Relaxed structures from a DFT study of N2H4 adsorbed on Si(100)-(2×1), with one OH and one H on each dimer, and every OH on the same side of the row

They can include metastable forms and reference structures, such as a clean host or a free molecule. Learned potentials proposed many of the starting structures, and made any amorphous part.

A slab (H28N2O4Si56), relaxed in r2SCAN+rVV10 with the first 32 atoms held:
90
Lattice="10.8715 0 0 0 10.8715 0 0 0 28" pbc="T T F"
H 0.806 0.806 5.006
H 6.239 0.804 5
H 1.912 1.912 5.006
H 7.35 1.914 5
H 3.524 3.524 5.006
H 8.957 3.522 5
H 4.63 4.63 5.006
H 10.068 4.632 5
H 0.804 6.239 5
H 6.242 6.242 5.006
H 7.348 7.348 5.006
H 1.914 7.35 5
H 3.522 8.957 5
H 8.959 8.959 5.006
H 4.632 10.068 5
H 10.066 10.066 5.006
Si 0 0 5.928
Si 5.436 0 5.928
Si 2.718 2.718 5.928
Si 8.154 2.718 5.928
Si 0 5.436 5.928
Si 5.436 5.436 5.928
Si 2.718 8.154 5.928
Si 8.154 8.154 5.928
Si 4.077 1.359 7.287
Si 9.513 1.359 7.287
Si 1.359 4.077 7.287
Si 6.795 4.077 7.287
Si 4.077 6.795 7.287
Si 9.513 6.795 7.287
Si 1.359 9.513 7.287
Si 6.795 9.513 7.287
Si 8.133 0.025 8.643
Si 5.462 2.706 8.644
Si 10.847 2.739 8.644
Si 8.167 5.41 8.644
Si 2.697 5.46 8.645
Si 0.031 8.137 8.643
Si 5.411 8.175 8.644
Si 2.734 10.842 8.643
Si 1.35 1.347 9.92
Si 4.086 4.091 9.927
Si 6.777 6.782 9.925
Si 9.525 9.523 9.918
Si 6.801 1.369 10.077
Si 9.505 4.073 10.078
Si 1.368 6.802 10.082
Si 4.069 9.505 10.081
Si 2.746 2.687 11.206
Si 8.186 8.122 11.199
Si 10.864 0.007 11.272
Si 5.419 5.449 11.29
Si 5.435 0.003 11.451
Si 8.155 2.718 11.496
Si 0.006 5.431 11.454
Si 2.728 8.146 11.507
Si 1.447 3.982 12.642
Si 6.882 9.425 12.629
Si 4.02 1.421 12.723
Si 6.72 4.144 12.745
Si 9.454 6.85 12.716
Si 1.293 9.583 12.74
Si 9.575 1.3 12.785
Si 4.125 6.723 12.824
Si 2.218 0.515 13.938
Si 0.528 2.255 13.949
Si 7.66 5.942 13.939
Si 5.985 7.689 13.93
Si 10.361 8.65 13.931
Si 8.619 10.327 13.922
Si 4.924 3.216 13.95
Si 3.153 4.877 13.987
H 2.593 0.162 15.342
H 5.294 2.823 15.345
H 8.031 5.6 15.346
H 10.695 8.284 15.342
O 7.963 10.569 15.445
O 0.148 2.776 15.477
O 2.492 5.098 15.472
O 5.673 8.272 15.474
H 2.145 7.763 15.658
H 6.281 8.976 15.74
H 0.72 3.488 15.795
H 8.505 0.172 16.082
H 2.933 5.755 16.124
H 3.219 8.872 16.179
N 2.632 8.102 16.484
H 4.445 7.227 16.687
N 3.479 7.026 16.939
H 3.413 6.997 17.949

A slab (H28N2O4Si56), relaxed in r2SCAN+rVV10 with the first 32 atoms held:
90
Lattice="10.8715 0 0 0 10.8715 0 0 0 28" pbc="T T F"
H 0.806 0.806 5.006
H 6.239 0.804 5
H 1.912 1.912 5.006
H 7.35 1.914 5
H 3.524 3.524 5.006
H 8.957 3.522 5
H 4.63 4.63 5.006
H 10.068 4.632 5
H 0.804 6.239 5
H 6.242 6.242 5.006
H 7.348 7.348 5.006
H 1.914 7.35 5
H 3.522 8.957 5
H 8.959 8.959 5.006
H 4.632 10.068 5
H 10.066 10.066 5.006
Si 0 0 5.928
Si 5.436 0 5.928
Si 2.718 2.718 5.928
Si 8.154 2.718 5.928
Si 0 5.436 5.928
Si 5.436 5.436 5.928
Si 2.718 8.154 5.928
Si 8.154 8.154 5.928
Si 4.077 1.359 7.287
Si 9.513 1.359 7.287
Si 1.359 4.077 7.287
Si 6.795 4.077 7.287
Si 4.077 6.795 7.287
Si 9.513 6.795 7.287
Si 1.359 9.513 7.287
Si 6.795 9.513 7.287
Si 8.132 0.023 8.646
Si 5.463 2.695 8.641
Si 10.847 2.741 8.643
Si 8.166 5.421 8.647
Si 2.696 5.459 8.643
Si 0.022 8.135 8.643
Si 5.415 8.175 8.648
Si 2.746 10.841 8.64
Si 1.361 1.349 9.906
Si 4.085 4.079 9.914
Si 6.785 6.797 9.941
Si 9.51 9.511 9.926
Si 6.795 1.358 10.082
Si 9.504 4.08 10.073
Si 1.362 6.802 10.077
Si 4.082 9.51 10.088
Si 2.742 2.69 11.208
Si 0.012 10.866 11.238
Si 5.426 5.428 11.263
Si 8.159 8.152 11.257
Si 8.151 2.721 11.478
Si 10.87 5.438 11.459
Si 2.731 8.142 11.488
Si 5.45 10.862 11.487
Si 1.441 3.989 12.649
Si 9.59 1.291 12.713
Si 4.02 1.426 12.724
Si 6.723 4.143 12.742
Si 9.45 6.856 12.734
Si 1.299 9.578 12.725
Si 4.139 6.711 12.766
Si 6.871 9.436 12.753
Si 2.211 0.517 13.922
Si 0.509 2.24 13.915
Si 10.366 8.665 13.933
Si 4.921 3.225 13.95
Si 3.162 4.899 13.959
Si 7.66 5.933 13.954
Si 5.949 7.638 13.985
Si 8.66 10.391 13.959
H 2.568 0.169 15.336
H 5.285 2.84 15.349
H 10.744 8.297 15.339
O 2.478 5.15 15.442
H 8.037 5.556 15.351
O 0.061 2.705 15.452
O 5.541 8.014 15.537
O 8.23 10.851 15.496
H 4.59 8.272 15.642
H 2.161 7.961 15.702
H 0.599 3.422 15.81
H 8.736 0.714 15.857
H 2.88 5.766 16.11
N 2.952 8.216 16.286
H 2.704 9.059 16.795
N 3.238 7.115 17.159
H 4.224 7.163 17.395
H 2.689 7.152 18.012

A slab (H28N2O4Si56), relaxed in r2SCAN+rVV10 with the first 32 atoms held:
90
Lattice="10.8715 0 0 0 10.8715 0 0 0 28" pbc="T T F"
H 0.806 0.806 5.006
H 6.239 0.804 5
H 1.912 1.912 5.006
H 7.35 1.914 5
H 3.524 3.524 5.006
H 8.957 3.522 5
H 4.63 4.63 5.006
H 10.068 4.632 5
H 0.804 6.239 5
H 6.242 6.242 5.006
H 7.348 7.348 5.006
H 1.914 7.35 5
H 3.522 8.957 5
H 8.959 8.959 5.006
H 4.632 10.068 5
H 10.066 10.066 5.006
Si 0 0 5.928
Si 5.436 0 5.928
Si 2.718 2.718 5.928
Si 8.154 2.718 5.928
Si 0 5.436 5.928
Si 5.436 5.436 5.928
Si 2.718 8.154 5.928
Si 8.154 8.154 5.928
Si 4.077 1.359 7.287
Si 9.513 1.359 7.287
Si 1.359 4.077 7.287
Si 6.795 4.077 7.287
Si 4.077 6.795 7.287
Si 9.513 6.795 7.287
Si 1.359 9.513 7.287
Si 6.795 9.513 7.287
Si 8.131 0.023 8.645
Si 5.462 2.695 8.641
Si 10.847 2.742 8.643
Si 8.165 5.421 8.647
Si 2.696 5.459 8.643
Si 0.021 8.136 8.643
Si 5.414 8.176 8.647
Si 2.745 10.841 8.64
Si 1.36 1.349 9.905
Si 4.085 4.08 9.914
Si 6.785 6.798 9.941
Si 9.509 9.512 9.926
Si 6.794 1.359 10.082
Si 9.503 4.081 10.073
Si 1.362 6.803 10.076
Si 4.081 9.511 10.087
Si 2.741 2.691 11.206
Si 0.01 10.867 11.237
Si 5.425 5.43 11.263
Si 8.158 8.153 11.257
Si 8.15 2.722 11.478
Si 10.869 5.44 11.457
Si 2.73 8.143 11.487
Si 5.449 10.863 11.487
Si 1.44 3.991 12.646
Si 9.588 1.293 12.713
Si 4.02 1.429 12.723
Si 6.721 4.144 12.743
Si 9.449 6.856 12.733
Si 1.298 9.579 12.725
Si 4.138 6.713 12.767
Si 6.87 9.437 12.753
Si 2.209 0.522 13.918
Si 0.507 2.243 13.913
Si 10.364 8.666 13.932
Si 4.917 3.228 13.951
Si 3.158 4.903 13.959
Si 7.66 5.933 13.955
Si 5.95 7.638 13.987
Si 8.658 10.392 13.959
H 2.564 0.181 15.334
H 5.28 2.841 15.349
H 10.744 8.297 15.337
O 2.475 5.155 15.442
H 8.038 5.556 15.351
O 0.062 2.708 15.45
O 5.544 8.01 15.54
O 8.227 10.85 15.496
H 2.171 8.086 15.63
H 4.601 8.301 15.639
H 0.601 3.427 15.805
H 8.733 0.712 15.861
H 2.838 5.82 16.086
N 2.951 8.306 16.242
H 2.717 9.156 16.747
N 3.162 7.191 17.119
H 4.135 7.211 17.405
H 2.572 7.239 17.944
